Relaxed structures: I41/amd Mo2N(101) on Fm-3m CaF2(111)

4 cells of Mo2N(101) on 6 of CaF2(111), with [1-3-1] along [10-1]; the film is strained by +2.2% and −2.1% in the plane and −0.3% along its normal. The learned potential PET-MAD placed the film on the substrate, for up to three pairs of terminations. DFT then relaxed up to 6 Å on each side of the interface, with the rest of the substrate held and the rest of the film rigid, and the same atoms of each slab alone.

The strained slab of I41/amd Mo2N(101) alone (64 Mo and 32 N atoms), relaxed in r2SCAN+rVV10:
96
Lattice="-7.6747 0 0 1.9187 -9.9698 0 0 0 28" pbc="T T F"
N -3.062 -8.12 7.026
N 0.296 -5.628 7.026
N -4.021 -3.135 7.026
N -0.663 -0.643 7.026
Mo -4.637 -9.505 7.218
Mo -1.28 -7.013 7.218
Mo -5.597 -4.52 7.218
Mo -2.239 -2.028 7.218
Mo 0.254 -9.177 8.064
Mo -4.063 -6.684 8.064
Mo -0.705 -4.192 8.064
Mo -5.022 -1.7 8.064
Mo -2.351 -9.111 8.747
Mo 1.007 -6.619 8.747
Mo -3.31 -4.127 8.747
Mo 0.048 -1.634 8.747
Mo -5.053 -8.939 9.615
Mo -1.696 -6.446 9.615
Mo -6.013 -3.954 9.615
Mo -2.655 -1.461 9.615
N -3.439 -7.605 9.803
N -0.082 -5.112 9.803
N -4.399 -2.62 9.803
N -1.041 -0.127 9.803
N -1.784 -9.898 10.724
N -6.101 -7.406 10.724
N -2.743 -4.913 10.724
N -7.06 -2.421 10.724
Mo -0.175 -8.554 10.832
Mo -4.492 -6.061 10.832
Mo -1.134 -3.569 10.832
Mo -5.451 -1.076 10.832
Mo -2.847 -8.363 11.697
Mo 0.51 -5.871 11.697
Mo -3.806 -3.378 11.697
Mo -0.449 -0.886 11.697
Mo -5.556 -8.197 12.639
Mo -2.198 -5.705 12.639
Mo -6.515 -3.212 12.639
Mo -3.157 -0.72 12.639
N -2.32 -9.154 13.538
Mo -0.489 -8.119 13.498
N 1.038 -6.662 13.538
Mo -4.806 -5.627 13.498
N -3.279 -4.169 13.538
Mo -1.448 -3.134 13.498
N 0.079 -1.677 13.538
Mo -5.765 -0.642 13.498
N -4.901 -9.099 14.462
Mo -3.374 -7.645 14.503
N -1.543 -6.606 14.462
Mo -0.017 -5.153 14.503
N -5.86 -4.114 14.462
Mo -4.334 -2.66 14.503
N -2.503 -1.621 14.462
Mo -0.976 -0.168 14.503
Mo -5.985 -7.567 15.361
Mo -2.628 -5.075 15.361
Mo -6.945 -2.582 15.361
Mo -3.587 -0.09 15.361
Mo -4.46 -9.735 16.381
Mo -1.102 -7.242 16.381
Mo -5.419 -4.75 16.381
Mo -2.061 -2.257 16.381
Mo 0.586 -9.633 17.164
Mo -3.732 -7.141 17.164
Mo -0.374 -4.648 17.164
Mo -4.691 -2.156 17.164
N -5.546 -8.203 17.295
N -2.188 -5.71 17.295
N -6.505 -3.218 17.295
N -3.147 -0.726 17.295
N -0.458 -8.122 18.198
N -4.775 -5.63 18.198
N -1.417 -3.137 18.198
N -5.734 -0.645 18.198
Mo -2.257 -9.2 18.341
Mo 1.101 -6.707 18.341
Mo -3.216 -4.215 18.341
Mo 0.141 -1.722 18.341
Mo -4.929 -9.056 19.157
Mo -1.571 -6.563 19.157
Mo -5.888 -4.071 19.157
Mo -2.53 -1.578 19.157
Mo 0.124 -8.973 19.985
Mo -4.193 -6.481 19.985
Mo -0.835 -3.988 19.985
Mo -5.152 -1.496 19.985
Mo -2.715 -8.562 20.779
Mo 0.642 -6.07 20.779
Mo -3.675 -3.578 20.779
Mo -0.317 -1.085 20.779
N -0.869 -7.533 20.979
N -5.186 -5.041 20.979
N -1.829 -2.549 20.979
N -6.146 -0.056 20.979

The interface (36 Ca, 72 F, 64 Mo and 32 N atoms), relaxed in r2SCAN+rVV10:
204
Lattice="-7.6747 0 0 1.9187 -9.9698 0 0 0 48" pbc="T T F"
F -5.752 -9.968 7.365
F -1.914 -9.968 7.365
F -3.833 -6.644 7.365
F 0.004 -6.644 7.365
F -5.752 -3.321 7.365
F -1.914 -3.321 7.365
Ca -3.835 -8.864 8.174
Ca 0.002 -8.864 8.174
Ca -5.754 -5.54 8.174
Ca -1.917 -5.54 8.174
Ca -3.835 -2.217 8.174
Ca 0.002 -2.217 8.174
F -5.752 -7.754 8.964
F -1.914 -7.754 8.964
F -3.833 -4.431 8.964
F 0.004 -4.431 8.964
F -5.752 -1.108 8.964
F -1.914 -1.108 8.964
F -3.837 -8.863 10.506
F 0 -8.863 10.506
F -5.756 -5.539 10.506
F -1.918 -5.539 10.506
F -3.837 -2.216 10.506
F 0 -2.216 10.506
Ca -5.76 -7.755 11.29
Ca -1.922 -7.755 11.29
Ca -3.841 -4.432 11.29
Ca -0.004 -4.432 11.29
Ca -5.76 -1.108 11.29
Ca -1.922 -1.108 11.29
F -3.837 -6.648 12.079
F 0 -6.648 12.079
F -5.756 -3.325 12.079
F -1.919 -3.325 12.079
F -3.837 -0.002 12.079
F 0 -0.002 12.079
F -5.756 -7.754 13.65
F -1.919 -7.754 13.65
F -3.837 -4.431 13.65
F 0 -4.431 13.65
F -5.756 -1.108 13.65
F -1.919 -1.108 13.65
Ca -3.837 -6.646 14.433
Ca 0 -6.646 14.433
Ca -5.756 -3.323 14.433
Ca -1.919 -3.323 14.433
Ca -3.837 0 14.433
Ca 0 0 14.433
F -3.837 -8.862 15.216
F 0 -8.862 15.216
F -5.756 -5.539 15.216
F -1.919 -5.539 15.216
F -3.837 -2.216 15.216
F 0 -2.216 15.216
F -3.837 -6.646 16.783
F 0 -6.646 16.783
F -5.756 -3.323 16.783
F -1.919 -3.323 16.783
F -3.837 0 16.783
F 0 0 16.783
Ca -3.837 -8.862 17.566
Ca 0 -8.862 17.566
Ca -5.756 -5.539 17.566
Ca -1.919 -5.539 17.566
Ca -3.837 -2.216 17.566
Ca 0 -2.216 17.566
F -5.756 -7.754 18.35
F -1.919 -7.754 18.35
F -3.837 -4.431 18.35
F 0 -4.431 18.35
F -5.756 -1.108 18.35
F -1.919 -1.108 18.35
F 0.011 -8.874 19.902
F -3.847 -8.834 19.861
F -5.756 -5.534 19.914
F -3.798 -2.263 19.918
F -0.017 -2.247 19.912
F -1.932 -5.51 19.951
Ca -5.742 -7.782 20.674
Ca -1.954 -7.776 20.668
Ca -3.84 -4.442 20.744
Ca 0.011 -4.431 20.682
Ca -5.718 -1.151 20.665
Ca -1.927 -1.066 20.71
F 0.003 -6.703 21.427
F -7.538 -0.042 21.408
F -3.926 -0.005 21.374
F -3.904 -6.639 21.523
F -5.747 -3.344 21.507
F -1.898 -3.268 21.626
F -2.031 -7.779 22.935
F -1.932 -0.25 22.866
F 0.079 -4.607 23.002
F -5.778 -7.849 23.09
F -5.587 -1.178 23.073
F -3.829 -4.47 23.15
Ca 0.063 -6.725 23.702
Ca -7.623 -0.145 23.706
Ca -1.937 -9.865 23.878
Ca -1.806 -3.684 23.879
Ca -5.771 -3.29 23.875
Ca -3.876 -6.764 23.951
F -0.119 -2.288 24.091
F -3.061 -1.97 24.499
F -3.974 -9.056 24.643
F -1.865 -5.824 24.63
F -5.726 -5.518 24.639
F -0.77 -8.242 25.072
Mo -1.56 -6.906 26.611
Mo -2.66 -1.85 26.616
Mo -4.532 -9.662 26.721
Mo -5.564 -5.024 26.728
N -1.605 -3.196 27.522
Mo -4.828 -2.517 27.479
Mo 0.664 -9.809 27.594
Mo -3.742 -7.391 27.577
Mo -0.276 -4.819 27.634
N -0.646 -8.202 27.763
N -5.781 -0.807 28.275
Mo -2.007 -9.73 28.405
Mo 1.24 -7.342 28.375
N -4.804 -5.771 28.414
Mo -2.931 -4.718 28.409
Mo 0.242 -2.31 28.369
N -3.123 -8.211 29.348
N 0.267 -5.739 29.344
N -4.098 -3.216 29.293
N -0.738 -0.762 29.325
Mo -4.87 -9.373 29.448
Mo -1.408 -6.982 29.367
Mo -2.336 -2.117 29.385
Mo -5.85 -4.32 29.474
Mo 0.117 -9.199 30.317
Mo -4.192 -6.668 30.29
Mo -0.845 -4.228 30.309
Mo -5.123 -1.664 30.271
Mo -2.481 -9.13 31.174
Mo 0.887 -6.675 31.177
Mo -3.455 -4.146 31.176
Mo -0.061 -1.676 31.161
Mo -5.123 -9.011 32.075
N -3.596 -7.553 32.115
Mo -1.766 -6.518 32.075
N -0.238 -5.061 32.115
Mo -6.083 -4.026 32.075
N -4.555 -2.568 32.115
Mo -2.725 -1.533 32.075
N -1.198 -0.076 32.115
N -6.177 -7.498 33.04
N -2.82 -5.005 33.04
N -7.137 -2.513 33.04
N -3.779 -0.02 33.04
Mo -0.334 -8.537 33.081
Mo -4.651 -6.044 33.081
Mo -1.293 -3.552 33.081
Mo -5.61 -1.059 33.081
Mo -2.945 -8.458 33.939
Mo 0.413 -5.966 33.939
Mo -3.904 -3.474 33.939
Mo -0.547 -0.981 33.939
Mo -5.649 -8.273 34.953
Mo -2.291 -5.781 34.953
Mo -6.608 -3.288 34.953
Mo -3.251 -0.796 34.953
Mo -0.582 -8.195 35.812
Mo -4.899 -5.703 35.812
Mo -1.542 -3.21 35.812
Mo -5.859 -0.718 35.812
N -2.413 -9.237 35.887
N 0.945 -6.744 35.887
N -3.372 -4.252 35.887
N -0.014 -1.759 35.887
N -5.016 -9.131 36.752
Mo -3.477 -7.689 36.841
N -1.659 -6.638 36.752
Mo -0.119 -5.197 36.841
N -5.976 -4.146 36.752
Mo -4.437 -2.704 36.841
N -2.618 -1.653 36.752
Mo -1.079 -0.212 36.841
Mo -6.099 -7.597 37.753
Mo -2.741 -5.104 37.753
Mo -7.058 -2.612 37.753
Mo -3.7 -0.119 37.753
Mo -4.447 -9.967 38.66
Mo -1.09 -7.475 38.66
Mo -5.407 -4.982 38.66
Mo -2.049 -2.49 38.66
Mo 0.483 -9.687 39.49
Mo -3.834 -7.195 39.49
Mo -0.476 -4.702 39.49
Mo -4.793 -2.21 39.49
N -5.448 -8.518 39.658
N -2.09 -6.026 39.658
N -6.407 -3.534 39.658
N -3.05 -1.041 39.658
Mo -2.235 -9.496 40.275
Mo 1.123 -7.004 40.275
Mo -3.194 -4.511 40.275
Mo 0.163 -2.019 40.275
N -0.565 -8.243 40.522
N -4.882 -5.751 40.522
N -1.524 -3.259 40.522
N -5.841 -0.766 40.522

The strained slab of I41/amd Mo2N(101) alone (64 Mo and 32 N atoms), relaxed in r2SCAN+rVV10:
96
Lattice="-7.6747 0 0 1.9187 -9.9698 0 0 0 26.88" pbc="T T F"
Mo -4.786 -9.498 6.501
Mo -1.415 -7.03 6.519
Mo -2.389 -2.025 6.497
Mo -5.544 -4.784 6.624
Mo 0.626 -9.967 7.509
Mo -3.687 -7.491 7.475
Mo -0.254 -5.012 7.484
N -1.418 -3.333 7.542
Mo -4.647 -2.569 7.473
N -5.797 -0.885 7.573
N -0.573 -8.348 7.682
N -4.769 -5.875 8.14
Mo -2.026 -9.894 8.193
Mo 1.355 -7.455 8.204
Mo -2.84 -4.874 8.225
Mo 0.422 -2.406 8.187
Mo -4.666 -9.685 9.206
N -3.035 -8.367 9.187
Mo -1.342 -7.129 9.234
N 0.358 -5.892 9.194
N -3.977 -3.402 9.186
Mo -2.27 -2.223 9.2
N -0.627 -0.919 9.178
Mo -5.784 -4.447 9.277
Mo -4.111 -6.793 10.119
Mo 0.219 -9.319 10.166
Mo -0.736 -4.363 10.174
Mo -5.023 -1.839 10.164
Mo -2.37 -9.278 11.012
Mo 0.968 -6.82 11.023
Mo -3.337 -4.319 11.029
Mo 0.036 -1.836 11.002
Mo -5.024 -9.161 11.918
Mo -1.667 -6.668 11.918
Mo -5.984 -4.176 11.918
Mo -2.626 -1.683 11.918
N -3.497 -7.703 11.958
N -0.139 -5.211 11.958
N -4.456 -2.718 11.958
N -1.099 -0.226 11.958
Mo -0.235 -8.687 12.923
N -6.078 -7.648 12.882
Mo -4.552 -6.194 12.923
N -2.721 -5.155 12.882
Mo -1.194 -3.702 12.923
N -7.038 -2.663 12.882
Mo -5.511 -1.21 12.923
N -3.68 -0.171 12.882
Mo -2.846 -8.609 13.781
Mo 0.512 -6.116 13.781
Mo -3.806 -3.624 13.781
Mo -0.448 -1.131 13.781
Mo -5.55 -8.423 14.796
Mo -2.192 -5.931 14.796
Mo -6.509 -3.438 14.796
Mo -3.152 -0.946 14.796
N -2.314 -9.387 15.729
Mo -0.483 -8.345 15.655
N 1.044 -6.894 15.729
Mo -4.8 -5.853 15.655
N -3.273 -4.402 15.729
Mo -1.442 -3.36 15.655
N 0.085 -1.91 15.729
Mo -5.76 -0.868 15.655
N -4.917 -9.281 16.595
N -1.559 -6.788 16.595
N -5.877 -4.296 16.595
N -2.519 -1.804 16.595
Mo -3.378 -7.839 16.684
Mo -0.02 -5.347 16.684
Mo -4.338 -2.854 16.684
Mo -0.98 -0.362 16.684
Mo -6 -7.747 17.595
Mo -2.642 -5.254 17.595
Mo -6.959 -2.762 17.595
Mo -3.601 -0.27 17.595
Mo -0.991 -7.625 18.503
Mo -5.308 -5.132 18.503
Mo -1.95 -2.64 18.503
Mo -6.267 -0.147 18.503
Mo 0.582 -9.837 19.333
Mo -3.735 -7.345 19.333
Mo -0.377 -4.852 19.333
Mo -4.694 -2.36 19.333
N -5.349 -8.669 19.5
N -1.991 -6.176 19.5
N -6.308 -3.684 19.5
N -2.951 -1.191 19.5
Mo -2.136 -9.646 20.118
Mo 1.222 -7.154 20.118
Mo -3.095 -4.661 20.118
Mo 0.262 -2.169 20.118
N -0.466 -8.394 20.364
N -4.783 -5.901 20.364
N -1.425 -3.409 20.364
N -5.742 -0.916 20.364

The interface (36 Ca, 72 F, 64 Mo and 32 N atoms), relaxed in r2SCAN+rVV10:
204
Lattice="-7.6747 0 0 1.9187 -9.9698 0 0 0 48" pbc="T T F"
F -5.752 -9.968 7.433
F -1.914 -9.968 7.433
F -3.833 -6.644 7.433
F 0.004 -6.644 7.433
F -5.752 -3.321 7.433
F -1.914 -3.321 7.433
Ca -3.835 -8.864 8.242
Ca 0.002 -8.864 8.242
Ca -5.754 -5.54 8.242
Ca -1.917 -5.54 8.242
Ca -3.835 -2.217 8.242
Ca 0.002 -2.217 8.242
F -5.752 -7.754 9.032
F -1.914 -7.754 9.032
F -3.833 -4.431 9.032
F 0.004 -4.431 9.032
F -5.752 -1.108 9.032
F -1.914 -1.108 9.032
F -3.837 -8.863 10.575
F 0 -8.863 10.575
F -5.756 -5.539 10.575
F -1.918 -5.539 10.575
F -3.837 -2.216 10.575
F 0 -2.216 10.575
Ca -5.76 -7.755 11.359
Ca -1.922 -7.755 11.359
Ca -3.841 -4.432 11.359
Ca -0.004 -4.432 11.359
Ca -5.76 -1.108 11.359
Ca -1.922 -1.108 11.359
F -3.837 -6.648 12.147
F 0 -6.648 12.147
F -5.756 -3.325 12.147
F -1.919 -3.325 12.147
F -3.837 -0.002 12.147
F 0 -0.002 12.147
F -5.756 -7.754 13.718
F -1.919 -7.754 13.718
F -3.837 -4.431 13.718
F 0 -4.431 13.718
F -5.756 -1.108 13.718
F -1.919 -1.108 13.718
Ca -3.837 -6.646 14.502
Ca 0 -6.646 14.502
Ca -5.756 -3.323 14.502
Ca -1.919 -3.323 14.502
Ca -3.837 0 14.502
Ca 0 0 14.502
F -3.837 -8.862 15.285
F 0 -8.862 15.285
F -5.756 -5.539 15.285
F -1.919 -5.539 15.285
F -3.837 -2.216 15.285
F 0 -2.216 15.285
F -3.837 -6.646 16.852
F 0 -6.646 16.852
F -5.756 -3.323 16.852
F -1.919 -3.323 16.852
F -3.837 0 16.852
F 0 0 16.852
Ca -3.837 -8.862 17.635
Ca 0 -8.862 17.635
Ca -5.756 -5.539 17.635
Ca -1.919 -5.539 17.635
Ca -3.837 -2.216 17.635
Ca 0 -2.216 17.635
F -5.756 -7.754 18.418
F -1.919 -7.754 18.418
F -3.837 -4.431 18.418
F 0 -4.431 18.418
F -5.756 -1.108 18.418
F -1.919 -1.108 18.418
F -3.818 -8.88 19.975
F -0.007 -8.863 19.97
F -5.748 -5.519 19.963
F -1.925 -5.512 19.993
F -3.871 -2.213 19.999
F 0.019 -2.233 19.99
Ca -5.742 -7.768 20.712
Ca -1.915 -7.728 20.735
Ca -1.923 -1.086 20.748
Ca -3.851 -4.438 20.803
Ca -0.013 -4.412 20.782
Ca -5.749 -1.132 20.8
F -3.848 -6.653 21.51
F 0.045 -6.622 21.475
F -1.969 -3.241 21.538
F -7.665 -0.042 21.514
F -1.915 -9.921 21.591
F -5.763 -3.426 21.676
F -5.752 -7.828 22.97
F -1.846 -7.574 23.042
F -0.31 -4.472 23.136
F -5.764 -1.241 23.098
F -1.917 -1.024 23.115
F -3.644 -4.519 23.232
Ca -3.944 -6.829 23.833
Ca 0.095 -6.567 23.768
Ca -1.755 -9.753 23.902
Ca -2.029 -3.188 23.879
Ca -7.596 -0.067 23.88
Ca -5.761 -3.286 24.082
F -5.733 -5.494 24.241
F -3.779 -9.004 24.369
F 0.228 -8.608 24.566
F -0.18 -2.33 24.67
F -3.839 -2.013 24.802
F -2.338 -7.195 25.583
N -1.835 -4.591 26.494
N -0.873 -9.778 26.555
N -5.149 -7.163 26.578
N -6.098 -2.238 26.569
Mo 0.826 -8.556 26.757
Mo -3.465 -5.845 26.809
Mo -0.106 -3.429 26.784
Mo -4.504 -0.978 26.77
N -3.61 -9.404 27.536
N -0.255 -6.886 27.493
N -4.605 -4.369 27.488
Mo -1.848 -8.216 27.582
Mo -6.229 -5.669 27.576
N -1.25 -1.881 27.563
Mo -7.213 -0.695 27.592
Mo -2.845 -3.167 27.66
Mo -4.651 -7.88 28.427
Mo -1.266 -5.371 28.411
Mo -5.595 -2.887 28.466
Mo -2.278 -0.342 28.484
Mo 0.384 -7.805 29.338
Mo -3.946 -5.33 29.37
Mo -0.55 -2.847 29.351
Mo -4.871 -0.305 29.381
Mo -6.565 -5.233 30.247
Mo -7.522 -0.241 30.241
N -4.061 -8.775 30.314
Mo -2.23 -7.73 30.268
N -0.714 -6.277 30.277
N -5.017 -3.804 30.314
Mo -3.19 -2.749 30.268
N -1.657 -1.31 30.291
N 1.038 -8.687 31.236
Mo -5.115 -7.236 31.24
N -3.286 -6.191 31.225
N 0.08 -3.712 31.243
N -4.239 -1.216 31.242
Mo -0.786 -9.742 31.269
Mo -1.751 -4.753 31.254
Mo -6.074 -2.26 31.257
Mo -3.434 -9.614 32.132
Mo -0.076 -7.122 32.132
Mo -4.394 -4.629 32.132
Mo -1.036 -2.137 32.132
Mo 1.537 -9.429 33.147
Mo -2.78 -6.936 33.147
Mo 0.578 -4.444 33.147
Mo -3.739 -1.951 33.147
Mo -1.071 -9.351 34.005
N 0.456 -7.893 34.045
Mo -5.388 -6.858 34.005
N -3.861 -5.401 34.045
Mo -2.031 -4.366 34.005
N -0.503 -2.908 34.045
Mo -6.348 -1.874 34.005
N -4.82 -0.416 34.045
Mo -3.957 -8.877 35.011
N -2.125 -7.838 34.97
Mo -0.599 -6.385 35.011
N -6.442 -5.346 34.97
Mo -4.916 -3.892 35.011
N -3.085 -2.853 34.97
Mo -1.558 -1.4 35.011
N -7.402 -0.361 34.97
Mo 1.072 -8.729 35.924
Mo -3.245 -6.237 35.924
Mo 0.113 -3.745 35.924
Mo -4.204 -1.252 35.924
Mo -1.535 -8.696 36.749
Mo -5.852 -6.203 36.749
Mo -2.494 -3.711 36.749
Mo -6.811 -1.218 36.749
N 1.716 -9.664 37.706
Mo -4.289 -8.404 37.686
N -2.602 -7.172 37.706
Mo -0.931 -5.911 37.686
N 0.756 -4.679 37.706
Mo -5.248 -3.419 37.686
N -3.561 -2.187 37.706
Mo -1.89 -0.926 37.686
Mo 0.663 -8.115 38.712
Mo -3.654 -5.622 38.712
Mo -0.297 -3.13 38.712
Mo -4.614 -0.638 38.712
N -0.815 -9.649 39.204
N -5.132 -7.157 39.204
N -1.774 -4.664 39.204
N -6.091 -2.172 39.204
Mo -1.974 -8.023 39.388
Mo -6.291 -5.531 39.388
Mo -2.933 -3.038 39.388
Mo -7.25 -0.546 39.388
Mo -4.26 -8.453 40.378
Mo -0.903 -5.961 40.378
Mo -5.22 -3.468 40.378
Mo -1.862 -0.976 40.378

The strained slab of I41/amd Mo2N(101) alone (64 Mo and 32 N atoms), relaxed in r2SCAN+rVV10:
96
Lattice="-7.6747 0 0 1.9187 -9.9698 0 0 0 26.88" pbc="T T F"
N -0.861 -9.619 6.533
N -5.178 -7.126 6.533
N -1.82 -4.634 6.533
N -6.137 -2.141 6.533
Mo 0.808 -8.361 6.758
Mo -3.509 -5.869 6.758
Mo -0.152 -3.376 6.758
Mo -4.469 -0.884 6.758
N -3.651 -9.323 7.46
N -0.294 -6.83 7.46
N -4.611 -4.338 7.46
N -1.253 -1.845 7.46
Mo -1.917 -8.131 7.572
Mo -6.234 -5.638 7.572
Mo -2.876 -3.146 7.572
Mo -7.194 -0.653 7.572
Mo -4.662 -7.825 8.405
Mo -1.304 -5.333 8.405
Mo -5.621 -2.84 8.405
Mo -2.263 -0.348 8.405
Mo 0.377 -7.78 9.32
Mo -3.94 -5.287 9.32
Mo -0.583 -2.795 9.319
Mo -4.9 -0.302 9.32
Mo -2.257 -7.686 10.221
Mo -6.574 -5.193 10.22
Mo -3.216 -2.701 10.22
Mo -7.533 -0.208 10.22
N -4.074 -8.748 10.268
N -0.716 -6.255 10.268
N -5.033 -3.763 10.268
N -1.675 -1.271 10.268
Mo -0.81 -9.697 11.22
N 1.015 -8.645 11.195
Mo -5.127 -7.205 11.22
N -3.303 -6.152 11.195
Mo -1.77 -4.712 11.22
N 0.055 -3.66 11.195
Mo -6.087 -2.22 11.22
N -4.262 -1.167 11.195
Mo -3.451 -9.573 12.102
Mo -0.093 -7.08 12.102
Mo -4.41 -4.588 12.102
Mo -1.052 -2.096 12.102
Mo 1.52 -9.388 13.117
Mo -2.797 -6.895 13.117
Mo 0.561 -4.403 13.117
Mo -3.756 -1.91 13.117
Mo -1.088 -9.31 13.975
N 0.439 -7.852 14.015
Mo -5.405 -6.817 13.975
N -3.878 -5.36 14.015
Mo -2.047 -4.325 13.975
N -0.52 -2.867 14.015
Mo -6.364 -1.832 13.975
N -4.837 -0.375 14.015
N -2.142 -7.797 14.94
N -6.459 -5.304 14.94
N -3.101 -2.812 14.94
N -7.418 -0.32 14.94
Mo -3.973 -8.836 14.981
Mo -0.616 -6.343 14.981
Mo -4.933 -3.851 14.981
Mo -1.575 -1.359 14.981
Mo 1.055 -8.688 15.894
Mo -3.261 -6.196 15.894
Mo 0.096 -3.704 15.894
Mo -4.221 -1.211 15.894
Mo -1.552 -8.654 16.719
Mo -5.869 -6.162 16.719
Mo -2.511 -3.67 16.719
Mo -6.828 -1.177 16.719
N 1.699 -9.623 17.677
Mo -4.305 -8.363 17.657
N -2.618 -7.131 17.677
Mo -0.948 -5.87 17.657
N 0.74 -4.638 17.677
Mo -5.265 -3.378 17.657
N -3.578 -2.146 17.677
Mo -1.907 -0.885 17.657
Mo 0.646 -8.074 18.682
Mo -3.671 -5.581 18.682
Mo -0.313 -3.089 18.682
Mo -4.63 -0.597 18.682
N -0.831 -9.608 19.174
N -5.148 -7.115 19.174
N -1.791 -4.623 19.174
N -6.108 -2.131 19.174
Mo -1.99 -7.982 19.358
Mo -6.307 -5.49 19.358
Mo -2.95 -2.997 19.358
Mo -7.267 -0.505 19.358
Mo -4.277 -8.412 20.349
Mo -0.919 -5.92 20.349
Mo -5.237 -3.427 20.349
Mo -1.879 -0.935 20.349
